Relaxed structures from a DFT study of the aqueous equilibrium [Ag(NH2OH)(H2O)2]⁺ ⇌ [Ag(NH2OH)(OH)] + H2O + H⁺; ligand, in any protonation state: hydroxylamine

They can include metastable forms and fragments. Learned potentials proposed many of the starting structures.

A dissolved species (1 Ag, 7 H, 1 N and 3 O atoms, charge +1, singlet), relaxed in B3LYP-D4 in a continuum of water:
12
pbc="F F F"
Ag -0.689 -0.765 -0.105
N 1.41 -1.162 -0.55
O 2.31 -0.091 -0.305
H 1.525 -1.42 -1.535
H 1.748 -1.958 0.001
O 0.485 1.686 0.566
O -2.821 -0.501 0.362
H -3.38 -1.22 0.024
H 0.331 2.491 0.046
H 1.741 0.647 0.03
H -3.19 0.311 -0.024
H 0.53 1.981 1.489

A dissolved species (1 Ag, 5 H, 1 N and 2 O atoms, charge +1, singlet), relaxed in B3LYP-D4 in a continuum of water:
9
pbc="F F F"
Ag -0.351 -0.521 0.046
N -0.099 1.597 0.392
O 1.081 2.24 -0.077
H -0.16 1.8 1.396
H -0.875 2.1 -0.052
O -0.658 -2.653 -0.276
H 1.696 1.529 -0.319
H 0.05 -3.198 0.108
H -0.684 -2.894 -1.218

A dissolved species (1 Ag, 5 H, 1 N and 2 O atoms, charge +1, singlet), relaxed in B3LYP-D4 in a continuum of water:
9
pbc="F F F"
Ag 0.068 0.69 0.048
N -0.186 -1.443 0.179
O 0.013 -2.082 -1.071
H -1.131 -1.669 0.511
H 0.476 -1.84 0.856
O 0.338 2.844 -0.133
H -0.123 -3.038 -0.93
H -0.47 3.345 0.072
H 1.016 3.194 0.469

A dissolved species (1 Ag, 9 H, 1 N and 4 O atoms, charge +1, singlet), relaxed in B3LYP-D4 in a continuum of water:
15
pbc="F F F"
Ag -0.524 -0.153 -0.619
N -1.854 0.689 0.956
O -1.19 1.349 2.026
H -2.517 1.366 0.566
H -2.417 -0.054 1.383
O 0.789 -2.258 -0.322
O 0.319 -0.319 -2.764
O 1.327 1.101 1.072
H -0.231 1.317 1.783
H 0.524 -2.91 -0.99
H 0.581 -2.68 0.526
H 1.287 -0.396 -2.746
H 0.142 0.471 -3.299
H 1.803 1.919 0.86
H 1.961 0.559 1.567

A dissolved species (1 Ag, 9 H, 1 N and 4 O atoms, charge +1, singlet), relaxed in B3LYP-D4 in a continuum of water:
15
pbc="F F F"
Ag 0.408 -0.476 -0.614
N -0.111 1.441 -1.602
O -0.294 2.55 -0.731
H 0.603 1.719 -2.282
H -0.986 1.342 -2.126
O -1.462 -1.553 0.756
O 0.417 1.33 1.566
O 1.573 -2.344 -0.035
H -0.06 2.205 0.167
H -2.231 -0.961 0.754
H -1.777 -2.356 0.311
H -0.255 1.22 2.257
H 1.197 1.682 2.023
H 0.985 -3.014 0.35
H 1.993 -2.784 -0.793

A dissolved species with 12 outer waters (1 Ag, 33 H, 1 N and 16 O atoms, charge +1, singlet), relaxed in B3LYP-D4 in a continuum of water:
51
pbc="F F F"
Ag -0.723 -0.401 0.533
N -1.695 0.646 2.225
O -0.802 1.276 3.143
H -2.325 1.374 1.853
H -2.26 0.008 2.792
O 0.703 -2.311 0.692
O -0.38 0.029 -1.727
O 1.427 1.7 1.811
H 0.028 1.471 2.613
H 0.597 -2.958 -0.051
H 0.343 -2.727 1.52
H 0.55 0.38 -1.719
H -0.98 0.799 -1.893
H 1.431 2.273 1.012
H 1.908 0.887 1.532
O -2.091 2.135 -1.892
H -1.529 2.952 -1.987
H -2.703 2.148 -2.643
O 0.484 -3.96 -1.46
H 0.335 -3.33 -2.207
H -0.306 -4.521 -1.44
O 2.766 -0.967 -3.737
H 2.858 -0.548 -4.606
H 1.87 -1.38 -3.743
O 1.636 3.134 -0.603
H 2.412 3.714 -0.553
H 1.938 2.33 -1.094
O -0.461 4.28 -1.93
H 0.339 3.905 -1.483
H -0.158 4.55 -2.81
O -3.232 2.586 0.622
H -4.192 2.471 0.56
H -2.895 2.407 -0.286
O 0.22 -2.021 -3.387
H -0.383 -2.149 -4.136
H -0.147 -1.264 -2.863
O 2.243 0.7 -1.619
H 2.543 0.172 -2.399
H 2.528 0.204 -0.815
O 0.32 -0.892 4.537
H 1.28 -0.765 4.487
H -0.059 -0.095 4.101
O 2.717 -0.543 0.79
H 3.565 -0.887 1.106
H 2.08 -1.303 0.797
O -0.408 -3.107 3.016
H -0.152 -2.335 3.575
H -1.359 -2.962 2.81
O -3.086 -2.706 2.303
H -3.15 -2.015 1.625
H -3.645 -2.385 3.029

A dissolved species with 12 outer waters (1 Ag, 29 H, 1 N and 14 O atoms, charge +1, singlet), relaxed in B3LYP-D4 in a continuum of water:
45
pbc="F F F"
Ag -1.272 -1.483 0.72
N -1.795 0.597 0.788
O -0.726 1.468 0.419
H -2.081 0.895 1.736
H -2.562 0.803 0.128
O -0.529 -3.497 0.562
H 0.051 0.878 0.164
H 0.272 -3.382 -0.016
H -1.156 -4.1 0.074
O -2.145 1.684 3.546
H -1.363 2.247 3.358
H -1.851 1.074 4.24
O 1.272 -0.044 -0.363
H 1.52 0.519 -1.135
H 1.986 0.084 0.319
O 1.621 -2.748 -0.895
H 1.543 -2.904 -1.849
H 1.498 -1.774 -0.782
O 1.591 1.8 -2.388
H 0.652 2.103 -2.446
H 1.874 1.619 -3.297
O -3.547 1.292 -1.534
H -3.702 0.528 -2.11
H -2.763 1.739 -1.917
O 3.156 0.343 1.535
H 3.032 1.311 1.728
H 2.933 -0.114 2.36
O 2.763 3.007 1.839
H 1.819 3.116 2.091
H 2.808 3.271 0.889
O 3.002 3.617 -0.847
H 2.503 2.999 -1.433
H 2.701 4.502 -1.102
O -2.242 -5.14 -0.667
H -2.383 -4.908 -1.597
H -1.858 -6.051 -0.681
O -1.049 2.573 -2.08
H -0.956 2.326 -1.13
H -1.154 3.537 -2.089
O 0.013 3.16 2.446
H -0.249 2.632 1.654
H -0.298 4.061 2.267
O -1.131 -7.651 -0.552
H -1.583 -8.325 -1.085
H -0.214 -7.665 -0.87

A dissolved species (1 Ag, 4 H, 1 N and 2 O atoms, singlet), relaxed in B3LYP-D4 in a continuum of water:
8
pbc="F F F"
Ag -0.177 0.543 0.815
N 0.557 -0.898 -0.605
O 0.432 -0.621 -1.998
H 0.086 -1.797 -0.459
H 1.556 -1.068 -0.445
O -0.824 1.962 2.174
H -1.64 1.627 2.576
H 0.01 0.252 -2.058

A dissolved species (1 Ag, 4 H, 1 N and 2 O atoms, singlet), relaxed in B3LYP-D4 in a continuum of water:
8
pbc="F F F"
Ag -0.175 -0.369 1.079
N 0.388 0.624 -0.737
O 0.349 -0.242 -1.861
H 1.337 1.007 -0.661
H -0.241 1.415 -0.921
O -0.653 -1.327 2.85
H -1.618 -1.392 2.89
H 0.614 0.283 -2.639

A dissolved species with 12 outer waters (1 Ag, 28 H, 1 N and 14 O atoms, singlet), relaxed in B3LYP-D4 in a continuum of water:
44
pbc="F F F"
Ag 1.667 -1.152 0.227
N 1.757 0.913 -0.312
O 0.619 1.38 -1.036
H 1.837 1.513 0.52
H 2.572 1.142 -0.906
O 1.227 -3.141 0.706
H -0.089 0.684 -0.917
H 1.867 -3.549 1.306
O 0.253 -4.257 -1.425
H 0.825 -4.941 -1.802
H 0.725 -3.898 -0.602
O 1.997 3.238 1.686
H 1.899 3.537 2.602
H 1.192 3.563 1.202
O -1.253 -0.502 -0.832
H -1.109 -1.056 -1.641
H -1.264 -1.158 -0.092
O -3.251 0.931 0.568
H -3.117 0.375 1.373
H -2.639 0.532 -0.085
O 4.124 1.899 -1.761
H 3.856 2.358 -2.572
H 4.211 2.613 -1.082
O -0.082 3.846 0.068
H 0.071 3 -0.41
H -0.975 3.743 0.479
O -2.65 -0.717 2.722
H -3.4 -1.166 3.14
H -2.174 -1.422 2.218
O -2.561 3.478 1.218
H -2.831 2.556 0.964
H -3.241 4.053 0.835
O -0.644 -2.148 -2.931
H -1.413 -2.47 -3.426
H -0.301 -2.94 -2.447
O 4.295 3.73 0.287
H 3.467 3.618 0.818
H 4.294 4.659 0.01
O -1.331 -2.486 1.128
H -1.811 -3.19 0.635
H -0.377 -2.779 1.117
O -2.331 -4.491 -0.537
H -1.417 -4.558 -0.906
H -2.494 -5.343 -0.105

A dissolved species with 12 outer waters (1 Ag, 32 H, 1 N and 16 O atoms, singlet), relaxed in B3LYP-D4 in a continuum of water:
50
pbc="F F F"
Ag -0.902 0.459 -0.899
N -1.826 2.357 -1.225
O -3.166 2.509 -0.758
H -1.258 3.064 -0.741
H -1.863 2.597 -2.228
O 0.049 -1.308 -0.269
H -3.256 1.9 0.031
H -0.007 -2.015 -0.941
O -3.486 0.954 1.382
H -3.441 1.533 2.157
H -2.838 0.23 1.568
O -1.623 -0.991 1.851
H -1.444 -1.682 2.528
H -1.073 -1.249 1.065
O -4.674 1.741 -2.968
H -4.279 1.996 -2.103
H -5.46 2.3 -3.06
O -2.361 2.731 -4.159
H -1.928 2.025 -4.662
H -3.233 2.357 -3.897
O 0.308 -3.609 -1.994
H 1.156 -3.787 -1.514
H 0.577 -3.39 -2.898
O 1.379 -2.636 1.674
H 0.851 -2.146 0.983
H 1.939 -1.931 2.059
O 0.152 3.259 0.854
H 0.458 4.006 1.389
H 0.11 2.487 1.479
O 4.137 -1.901 -1.552
H 3.585 -1.175 -1.161
H 5.008 -1.807 -1.139
O -0.655 -3.023 3.489
H 0.145 -2.95 2.909
H -0.359 -2.723 4.362
O 1.833 2.463 -1.171
H 2.597 3.058 -1.204
H 1.268 2.806 -0.435
O 2.601 -3.97 -0.489
H 2.263 -3.563 0.34
H 3.21 -3.29 -0.862
O 2.46 -0.115 -0.389
H 1.573 -0.581 -0.394
H 2.278 0.801 -0.71
O 0.095 1.13 2.552
H -0.532 0.406 2.325
H 0.983 0.709 2.53
O 2.576 -0.15 2.3
H 2.668 -0.056 1.314
H 3.408 0.166 2.683
